Relaxed surfaces of KCs4TaBiO3 (Cmc21)

Miller indices refer to the conventional cell with roughly a = 11.2 Å, b = 17.0 Å, c = 7.9 Å. A slab's termination, or an adsorbate's site, needn't be the most stable one. Unless it was free, the lattice is the bulk crystal's, which may come from another functional.

A (110) slab (4 Bi, 16 Cs, 4 K, 12 O and 4 Ta atoms), relaxed in r2SCAN+rVV10 with the first 22 atoms held:
40
Lattice="7.9171 0 0 0 10.1869 0 0 0 35.4082" pbc="T T F"
O 5.14 0.257 12.802
O 1.182 6.098 13.167
K 2.608 3.744 13.366
Cs 3.015 8.76 14.392
Bi 5.471 5.569 14.595
Ta 0.375 5.875 14.801
Cs 7.032 9.739 14.957
O 1.182 4.445 15.622
O 0.726 7.371 15.808
Cs 3.074 2.714 17.085
Cs 3.015 6.581 17.629
Cs 6.973 3.606 17.78
Cs 7.032 7.473 18.323
O 4.684 2.815 19.6
O 5.14 5.742 19.786
Cs 3.074 0.447 20.452
Ta 4.333 4.312 20.607
Bi 1.512 4.618 20.813
Cs 6.973 1.426 21.017
K 6.567 6.443 22.042
O 5.14 4.089 22.241
O 1.182 9.93 22.606
Cs 6.737 0.286 8.501
Cs 3.011 2.995 8.573
O 4.698 9.073 10.243
O 4.962 1.812 10.289
Cs 2.754 6.991 10.736
Ta 4.257 0.383 11.204
Bi 1.444 0.657 11.481
Cs 6.861 7.656 11.56
K 6.55 2.74 12.242
K 2.592 7.447 23.166
Cs 2.902 2.531 23.848
Bi 5.402 9.53 23.927
Ta 0.298 9.804 24.204
Cs 6.713 3.196 24.672
O 1.003 8.375 25.119
O 0.74 1.114 25.165
Cs 6.97 7.192 26.835
Cs 2.779 9.901 26.907

A (111) slab (4 Bi, 16 Cs, 4 K, 12 O and 4 Ta atoms), relaxed in r2SCAN+rVV10 with the first 16 atoms held:
40
Lattice="10.1869 0 0 3.8321 12.3194 0 0 0 27.8941" pbc="T T F"
O 11.204 3.701 11.591
Ta 9.707 2.704 11.97
O 8.277 3.852 12.061
K 10.275 12.231 12.061
Cs 10.413 6.567 12.175
O 6.648 9.15 12.188
O 9.574 9.586 12.418
Cs 6.546 6.189 12.57
Cs 5.259 11.707 13.031
O 9.93 1.971 13.638
Cs 2.406 4.087 14.256
K 7.576 3.04 14.603
Cs 11.305 9.681 14.807
Bi 4.618 0.81 15.044
Cs 7.438 9.227 15.111
Bi 9.401 5.821 16.007
Cs 6.514 11.494 8.058
K 10.645 10.819 8.639
Cs 11.27 4.631 8.728
Cs 7.169 4.036 9.071
Bi 8.424 7.901 9.059
Bi 9.482 0.707 9.931
Cs 4.416 8.677 10.265
O 8.041 11.402 10.646
Cs 3.368 1.956 11.022
Ta 8.158 9.653 11.256
Cs 0.491 1.48 16.429
O 4.128 4.217 17.15
Cs 3.373 7.146 17.218
Ta 4.274 2.398 17.417
O 11.265 8.809 17.496
Ta 9.797 7.834 18.023
K 6.699 4.633 18.231
O 8.447 9.085 18.19
O 2.741 1.826 18.26
Cs 10.557 11.584 18.358
O 5.746 2.155 18.46
Cs 6.652 11.192 18.826
Cs 11.514 4.395 19.279
O 10.219 6.927 19.529

A (010) slab (4 Bi, 16 Cs, 4 K, 12 O and 4 Ta atoms), relaxed in r2SCAN+rVV10:
40
Lattice="7.9171 0 0 0 11.3785 0 0 0 31.9141" pbc="T T F"
K 2.739 0 8.472
Cs 3.012 3.65 9.429
Cs 3.012 7.729 9.429
O 1.203 1.479 10.123
O 1.203 9.899 10.123
Cs 6.945 3.693 10.431
Cs 6.945 7.685 10.431
Bi 5.487 0 10.654
O 4.675 5.689 10.805
Ta 0.393 0 10.861
Ta 4.336 5.689 12.621
O 0.784 0 12.652
Cs 3.02 1.96 13.034
Bi 1.514 5.689 13.007
Cs 3.02 9.419 13.034
O 5.142 4.217 13.355
O 5.142 7.162 13.355
Cs 7.026 2.043 14.031
Cs 7.026 9.336 14.031
K 6.529 5.689 15.229
K 2.571 5.689 16.685
Cs 3.067 2.043 17.884
Cs 3.067 9.336 17.884
O 1.183 4.217 18.559
O 1.183 7.162 18.559
Cs 6.979 1.96 18.88
Bi 5.473 5.689 18.907
Cs 6.979 9.419 18.88
O 4.743 0 19.262
Ta 0.378 5.689 19.293
Ta 4.351 0 21.054
O 0.717 5.689 21.109
Bi 1.529 0 21.26
Cs 2.987 3.693 21.483
Cs 2.987 7.685 21.483
O 5.162 1.479 21.791
O 5.162 9.899 21.791
Cs 6.971 3.65 22.485
Cs 6.971 7.729 22.485
K 6.697 0 23.442

A (131) slab (6 Bi, 24 Cs, 6 K, 18 O and 6 Ta atoms), relaxed in r2SCAN+rVV10 with the first 36 atoms held:
60
Lattice="12.9017 0 0 -0.1592 13.8609 0 0 0 31.9596" pbc="T T F"
Cs 10.812 3.546 12.447
O 4.672 13.545 12.545
Cs 9.204 11.828 12.628
Cs 6.002 8.063 12.969
Bi 10.029 7.91 13.105
Cs 4.626 2.552 13.214
O 5.977 11.131 13.652
Cs 12.602 0.235 13.965
K 1.67 10.849 14.16
O 11.838 11.218 14.231
Cs 7.723 4.879 14.429
Ta 11.519 9.539 14.9
Bi 8.351 0.96 15.133
O 11.72 2.81 15.196
O 0.241 8.804 15.338
K 4.994 13.149 15.256
Cs 12.501 5.728 15.424
Cs 7.695 10.441 15.952
Ta 10.323 2.594 16.371
O 10.552 9.728 16.452
Cs 2.769 8.124 16.703
O 9.69 4.262 16.801
Cs 1.32 2.545 16.884
Cs 10.86 12.641 17.226
Bi 1.986 12.488 17.362
Cs 9.484 7.13 17.47
O 10.995 1.848 17.908
Cs 4.559 4.813 18.222
K 6.688 1.566 18.417
O 3.954 1.935 18.488
Cs 12.581 9.457 18.686
Ta 3.635 0.256 19.157
Bi 0.308 5.538 19.389
K 10.012 3.866 19.513
O 5.1 13.382 19.595
Cs 4.458 10.306 19.681
Cs 5.817 5.986 7.067
Cs 5.615 13.033 8.318
Bi 5.064 3.016 9.233
Cs 7.247 9.401 9.616
O 6.956 6.393 9.726
K 9.609 6.241 10.099
Cs 2.536 0.258 10.509
Ta 6.585 4.867 10.714
Bi 3.488 10.281 10.775
O 6.795 12.144 10.921
Cs 2.861 6.191 11.057
Cs 7.814 1.159 11.163
O 8.201 4.203 11.304
Ta 5.375 11.905 12.093
O 5.61 5.295 12.208
O 3.765 7.259 19.438
Cs 12.71 1.23 20.229
Ta 2.311 7.22 20.552
O 2.603 0.465 20.672
O 1.799 8.985 20.762
Cs 3.252 3.348 21.593
Cs 1.514 11.703 21.754
O 2.605 6.345 22.128
K 0.188 5.888 22.934

A (131) slab (10 Bi, 40 Cs, 10 K, 30 O and 10 Ta atoms), relaxed in r2SCAN+rVV10 with the first 37 atoms held:
100
Lattice="12.9017 0 0 -0.1592 13.8609 0 0 0 40.4731" pbc="T T F"
Cs 2.769 8.124 16.703
O 9.69 4.262 16.801
Cs 1.32 2.545 16.884
Cs 10.86 12.641 17.226
Bi 1.986 12.488 17.362
Cs 9.484 7.13 17.47
O 10.995 1.848 17.908
Cs 4.559 4.813 18.222
K 6.688 1.566 18.417
O 3.954 1.935 18.488
Cs 12.581 9.457 18.686
Ta 3.635 0.256 19.157
Bi 0.308 5.538 19.389
K 10.012 3.866 19.513
O 3.677 7.388 19.453
O 5.1 13.382 19.595
Cs 4.458 10.306 19.681
Cs 12.712 1.158 20.209
Ta 2.28 7.172 20.628
O 2.668 0.445 20.709
Cs 7.627 12.702 20.96
Cs 6.179 7.122 21.141
O 1.647 8.84 21.058
Cs 2.976 3.358 21.482
Bi 7.003 3.205 21.619
Cs 1.441 11.708 21.727
O 2.951 6.426 22.165
Cs 9.417 9.391 22.479
K 11.546 6.144 22.674
O 8.812 6.513 22.745
Cs 4.697 0.174 22.942
Ta 8.493 4.834 23.414
Bi 5.166 10.116 23.646
O 8.536 11.966 23.71
K 1.968 8.444 23.77
Cs 9.475 1.023 23.938
O 10.117 4.099 23.851
Cs 7.048 5.448 6.694
Cs 5.895 13.016 8.191
Bi 5.372 3.058 9.058
O 7.537 6.249 9.403
Cs 7.279 9.148 9.761
Cs 2.694 0.324 10.302
K 10.015 6.257 10.311
Ta 6.887 4.935 10.536
Cs 3.159 6.259 10.469
Bi 3.596 10.339 10.656
O 6.928 12.154 10.777
Cs 7.879 1.152 11.224
O 8.344 4.191 11.383
O 5.799 5.634 11.839
Ta 5.5 11.98 11.942
O 4.823 13.654 12.316
Cs 9.424 11.699 12.372
Cs 10.931 3.321 12.471
Cs 4.647 2.763 12.931
Cs 5.736 8.186 13.316
Bi 9.778 7.928 13.367
O 6.103 11.244 13.516
K 1.477 10.437 13.611
Cs 12.74 0.094 14.162
O 11.781 11.172 14.238
Cs 7.712 4.867 14.339
Ta 11.447 9.527 14.988
K 4.919 13.226 15.042
Bi 8.404 0.926 15.125
O 11.755 2.795 15.206
Cs 12.541 5.741 15.303
O 0.158 8.731 15.369
Cs 7.727 10.645 15.869
Ta 10.338 2.599 16.369
O 10.552 9.793 16.571
Cs 4.661 5.694 24.396
Ta 7.139 11.756 24.882
O 7.517 5.033 24.964
Cs 12.579 3.344 25.311
O 6.542 13.441 25.305
Cs 7.784 7.933 25.636
Cs 10.904 11.674 25.654
Bi 11.85 7.834 25.779
Cs 6.54 2.441 26.068
O 7.847 11.015 26.408
Cs 1.716 13.763 26.848
Cs 9.597 4.924 27.326
O 0.949 10.864 27.545
Bi 10.142 1.059 27.689
K 3.477 9.725 27.686
Ta 0.145 9.256 27.946
K 7.013 13.059 27.992
O 0.868 2.266 28.079
Cs 1.754 5.258 28.129
O 1.416 8.163 28.668
Cs 9.008 9.846 28.9
Ta 12.226 2.441 29.048
O 11.906 4.259 29.173
O 11.796 9.591 29.254
Cs 12.629 12.459 30.03
Cs 12.065 6.838 30.506
O 12.266 1.579 30.658
K 9.786 1.237 31.246

A (151) slab (8 Bi, 32 Cs, 8 K, 24 O and 8 Ta atoms), relaxed in r2SCAN+rVV10 with the first 48 atoms held:
80
Lattice="13.8618 0 0 -4.3737 18.313 0 0 0 31.9628" pbc="T T F"
O 0.372 2.292 12.157
Cs 5.868 3.623 12.275
Cs 11.363 2.28 12.848
O 2.8 3.791 12.937
Ta 4.456 9.454 12.867
O 5.209 11.127 12.917
O 11.187 9.643 13.126
Cs 8.278 10.488 13.159
Cs 9.072 5.6 13.304
Cs 5.919 13.895 13.66
Bi -0.864 6.331 13.853
Cs -2.381 12.465 14.187
K -1.341 18.031 14.433
Bi 1.545 13.335 14.471
Ta 11.387 8.555 14.595
O 4.256 8.876 14.601
K 0.771 3.231 14.72
Cs 9.25 15.951 14.729
Cs 3.51 5.989 14.777
O -1.741 15.393 15.136
O 9.712 8.058 15.155
Cs 1.347 9.388 15.274
Cs 6.841 8.045 15.846
O -1.722 9.557 15.935
Ta -0.066 15.219 15.866
O 0.688 16.892 15.916
O 6.665 15.409 16.125
Cs 3.756 16.254 16.158
Cs 4.55 11.365 16.302
Cs 5.77 1.347 16.659
Bi 8.476 12.096 16.851
Cs 6.959 18.231 17.186
K 12.372 5.483 17.432
Bi 1.397 0.787 17.469
Ta 6.865 14.321 17.593
O -0.266 14.642 17.6
Cs 9.102 3.404 17.728
K 10.111 8.996 17.719
Cs -1.012 11.754 17.775
O 11.972 2.845 18.135
O 5.19 13.823 18.154
Cs -3.175 15.154 18.272
Cs 2.319 13.811 18.845
Ta -0.214 2.672 18.865
O 0.539 4.345 18.915
O 7.618 15.323 18.934
O 6.517 2.861 19.124
Cs 3.608 3.706 19.156
Cs 4.534 2.866 8.42
K 7.392 6.159 8.818
Bi 10.539 1.549 9.009
O 7.182 3.678 9.457
Cs -0.932 4.362 9.801
Ta 8.896 3.525 10.134
O 2.027 3.75 10.086
O 9.617 5.239 10.106
Cs 9.408 18.16 10.06
Cs 10.455 7.876 10.672
Cs 7.594 0.009 11.095
Bi 3.692 0.447 11.147
Cs 2.372 6.464 11.054
Ta 2.084 2.727 11.615
K 3.135 12.239 11.596
Bi 6.15 7.544 11.697
Cs -0.055 9.987 11.726
O 8.687 3.075 11.903
O 2.78 9.625 12.118
Cs 0.044 17.14 19.37
Bi 4 17.894 19.705
Ta 6.766 1.746 20.555
O -0.431 2.025 20.575
K 5.566 14.891 20.599
Cs 8.427 17.488 20.709
Cs 0.656 6.477 20.832
Cs 7.076 5.528 20.915
O 5.093 1.309 21.189
Cs 10.636 2.606 21.521
O 7.577 2.759 21.854
Cs 2.129 1.365 21.971
K 5.769 2.235 23.685

A (121) slab (10 Bi, 40 Cs, 10 K, 30 O and 10 Ta atoms), relaxed in r2SCAN+rVV10 with the first 69 atoms held:
100
Lattice="13.8618 0 0 4.8181 21.3203 0 0 0 33.5724" pbc="T T F"
O 8.777 7.771 12.202
Cs 13.742 17.989 12.219
O 14.233 6.795 12.359
Cs 13.624 1.49 12.728
O 2.632 0.812 12.861
Cs 11.363 6.492 12.98
Cs 5.868 7.951 13.028
Bi 17.668 18.42 13.025
K 3.032 3.5 13.337
Cs 16.003 11.199 13.341
Ta 4.308 0.347 13.449
Cs 10.44 12.718 13.466
O 2.8 7.825 13.699
Cs 8.18 17.72 13.719
O 11.038 0.409 13.764
Bi 6.067 11.868 13.965
Cs 8.129 1.161 14.15
O 5.061 1.842 14.201
Ta 16.057 20.123 14.636
Cs 9.072 9.31 14.795
O 8.926 20.412 14.778
O 14.381 19.436 14.935
K 14.633 6.564 15.079
Cs 13.772 14.131 15.304
O 16.642 13.453 15.437
Bi 12.998 9.741 15.601
Cs 11.511 19.133 15.556
Cs 6.017 20.592 15.604
Cs 11.333 2.52 15.917
K 17.042 16.141 15.912
Cs 5.77 4.038 16.042
Ta 4.456 12.988 16.025
Cs 3.51 9.04 16.294
O 11.187 13.05 16.34
O 16.81 20.466 16.275
Bi 1.397 3.188 16.541
Cs 8.278 13.802 16.726
O 5.209 14.483 16.777
Ta 11.387 11.444 17.212
Cs 4.402 0.63 17.37
O 4.256 11.733 17.353
O 9.712 10.756 17.511
K 14.781 19.205 17.655
Cs 9.102 5.452 17.88
O 11.972 4.774 18.013
Cs 6.841 10.454 18.132
Bi 8.328 1.061 18.177
Cs 15.208 11.913 18.179
K 12.372 7.462 18.488
Cs 11.481 15.161 18.493
Ta 13.648 4.308 18.601
Cs 5.919 16.68 18.618
Cs 12.701 0.361 18.87
O 6.517 4.371 18.916
O 12.14 11.787 18.85
Bi 15.407 15.83 19.116
Cs 3.608 5.123 19.302
O 14.401 5.804 19.352
Ta 6.717 2.765 19.788
O 13.447 3.054 19.929
Cs 4.55 13.271 19.946
O 5.042 2.077 20.086
K 10.111 10.526 20.231
Cs 9.25 18.093 20.455
O 12.121 17.415 20.589
Cs 2.171 1.774 20.708
Cs 10.538 3.234 20.755
Bi 8.476 13.702 20.752
K 12.52 20.103 21.064
Cs 7.929 8.965 7.186
Cs 14.79 8.581 8.38
Bi 10.932 7.783 9.11
Cs 13.603 5.026 9.935
O 7.555 9.516 10.038
Cs 4.55 9.852 9.992
Cs 7.142 20.549 10.336
Bi 3.623 5.943 10.383
Cs 7.748 5.307 10.523
Cs 10.147 0.176 10.928
Ta 9.122 9.005 10.891
K 7.701 12.068 10.918
O 15.666 9.179 11.186
Cs 12.814 10.021 11.597
Bi 10.817 20.403 11.572
O 9.784 10.501 11.737
Ta 2.021 7.552 12.053
Ta 13.788 16.914 21.192
O 7.541 2.975 21.401
Cs 12.856 12.98 21.45
O 6.569 17.08 21.412
O 14.596 18.414 21.828
Cs 17.634 18.154 21.888
Ta 6.839 15.475 22.271
O 13.575 15.625 22.498
O 5.228 14.634 22.609
K 5.722 2.075 22.922
Cs 16.263 14.616 23.309
Cs 10.661 15.908 23.539
O 7.758 15.585 23.834
K 6.955 12.918 24.099

A (310) slab (6 Bi, 24 Cs, 6 K, 18 O and 6 Ta atoms), relaxed in r2SCAN+rVV10 with the first 34 atoms held:
60
Lattice="7.9171 0 0 0 25.981 0 0 0 32.4046" pbc="T T F"
Cs 3.074 20.397 13.048
Bi 5.471 4.059 13.133
Ta 0.375 4.418 13.214
Cs 6.973 21.514 13.219
O 5.14 24.44 13.392
O 0.726 6.179 13.609
O 5.14 15.597 14.206
O 1.182 3.385 14.498
O 4.684 12.803 15.095
O 1.182 20.523 15.312
Ta 4.333 14.563 15.49
Cs 3.015 23.449 15.485
Cs 3.015 6.104 15.592
Bi 1.512 14.923 15.571
Cs 7.032 24.566 15.655
Cs 7.032 7.187 15.915
K 6.567 17.069 16.053
K 2.608 18.402 16.352
Cs 3.074 2.304 16.49
Cs 3.074 10.906 16.749
Cs 6.973 3.387 16.813
Bi 5.471 20.549 16.834
Cs 6.973 12.023 16.92
Ta 0.375 20.909 16.914
O 5.14 14.949 17.093
O 0.726 22.669 17.309
O 5.14 6.106 17.907
O 1.182 19.875 18.199
O 4.684 3.312 18.796
O 1.182 11.032 19.012
Ta 4.333 5.072 19.191
Cs 3.015 13.958 19.185
Bi 1.512 5.432 19.272
Cs 7.032 15.075 19.356
Cs 3.102 0.108 8.671
Cs 6.776 23.048 9.351
Cs 7.16 3.952 9.462
O 4.979 25.041 10.522
Cs 2.825 6.474 11.429
O 4.742 22.26 11.481
O 1.149 4.028 11.593
Ta 4.263 23.989 11.849
Bi 1.465 24.392 12.042
Cs 3.196 15.963 12.101
K 6.54 0.536 12.162
K 2.645 1.998 12.515
Cs 6.824 13.443 13.04
Cs 2.866 22.029 19.365
K 6.603 7.493 19.889
K 2.581 8.955 20.243
Cs 7.155 19.509 20.304
Bi 5.424 11.08 20.362
Ta 0.304 11.483 20.556
O 5.108 5.462 20.812
O 0.783 13.212 20.924
Cs 6.784 3.017 20.975
O 1.02 10.431 21.883
Cs 3.201 5.539 22.942
Cs 2.818 12.424 23.053
Cs 7.06 9.383 23.734

A (310) slab (10 Bi, 40 Cs, 10 K, 30 O and 10 Ta atoms), relaxed in r2SCAN+rVV10 with the first 36 atoms held:
100
Lattice="7.9171 0 0 0 25.981 0 0 0 39.8062" pbc="T T F"
Cs 3.074 10.906 16.749
Cs 6.973 3.387 16.813
Bi 5.471 20.549 16.834
Cs 6.973 12.023 16.92
Ta 0.375 20.909 16.914
O 5.14 14.949 17.093
O 0.726 22.669 17.309
O 5.14 6.106 17.907
O 1.182 19.875 18.199
O 4.684 3.312 18.796
O 1.182 11.032 19.012
Ta 4.333 5.072 19.191
Cs 3.015 13.958 19.185
Bi 1.512 5.432 19.272
Cs 3.015 22.594 19.292
Cs 7.032 15.075 19.356
Cs 7.032 23.677 19.615
K 6.567 7.579 19.754
K 2.608 8.912 20.053
Cs 3.074 18.794 20.191
Cs 3.074 1.415 20.45
Bi 5.471 11.058 20.534
Cs 6.973 19.877 20.514
Cs 6.973 2.532 20.621
Ta 0.375 11.418 20.615
O 5.14 5.458 20.794
O 0.726 13.178 21.01
O 5.14 22.596 21.608
O 1.182 10.384 21.899
O 4.684 19.802 22.497
O 1.182 1.541 22.713
Cs 3.015 4.467 22.886
Ta 4.333 21.563 22.892
Cs 3.015 13.103 22.993
Bi 1.512 21.922 22.972
Cs 7.032 5.584 23.057
Cs 3.006 25.898 8.868
Cs 6.841 4.166 9.505
Cs 6.521 23.647 9.988
O 4.831 25.711 11.134
O 0.865 4.291 11.577
Cs 2.504 6.759 11.663
K 2.605 2.276 12.141
Cs 3.042 16.121 12.208
Bi 1.373 24.531 12.286
Ta 4.147 24.857 12.606
K 6.702 1.148 12.79
O 4.986 23.224 12.79
Cs 3.109 20.962 13.022
Cs 6.743 13.348 13.073
Bi 5.265 4.49 13.195
Cs 7.074 21.051 13.164
Ta 0.163 4.396 13.271
O 0.826 5.921 14.048
O 4.584 25.866 14.08
O 0.757 2.9 14.159
O 4.983 15.463 14.187
O 4.731 12.729 15.231
O 1.168 20.533 15.298
Cs 6.805 24.317 15.42
Ta 4.266 14.47 15.556
Cs 6.862 7.295 15.689
Bi 1.464 14.872 15.718
K 6.547 17.015 15.708
Cs 3.156 2.019 15.834
Cs 3.044 6.365 15.758
Cs 2.956 23.591 15.771
K 2.6 18.395 16.315
K 6.558 24.076 23.491
Cs 7.002 10.125 24.048
Cs 7.115 14.471 23.972
Cs 6.915 18.88 24.035
Bi 5.422 1.618 24.088
Cs 2.904 9.195 24.117
K 2.589 25.456 24.098
Ta 0.307 2.02 24.25
Cs 2.847 18.154 24.386
O 5.127 21.938 24.508
O 0.773 3.761 24.575
O 1.025 1.027 25.619
O 4.715 13.59 25.647
O 0.625 16.605 25.726
O 4.785 10.569 25.758
Ta 4.121 12.094 26.535
Bi 1.306 12 26.611
Cs 3.116 21.42 26.643
Cs 2.784 3.142 26.733
Cs 7.068 21.509 26.785
K 2.744 15.342 27.016
O 1.027 19.247 27.016
Ta 0.189 17.614 27.2
Bi 5.332 17.941 27.52
Cs 7 0.37 27.599
K 6.564 14.214 27.665
Cs 6.463 9.731 28.143
O 4.823 12.199 28.229
O 0.872 16.76 28.673
Cs 2.562 18.824 29.818
Cs 2.883 12.324 30.301
Cs 6.965 16.573 30.938
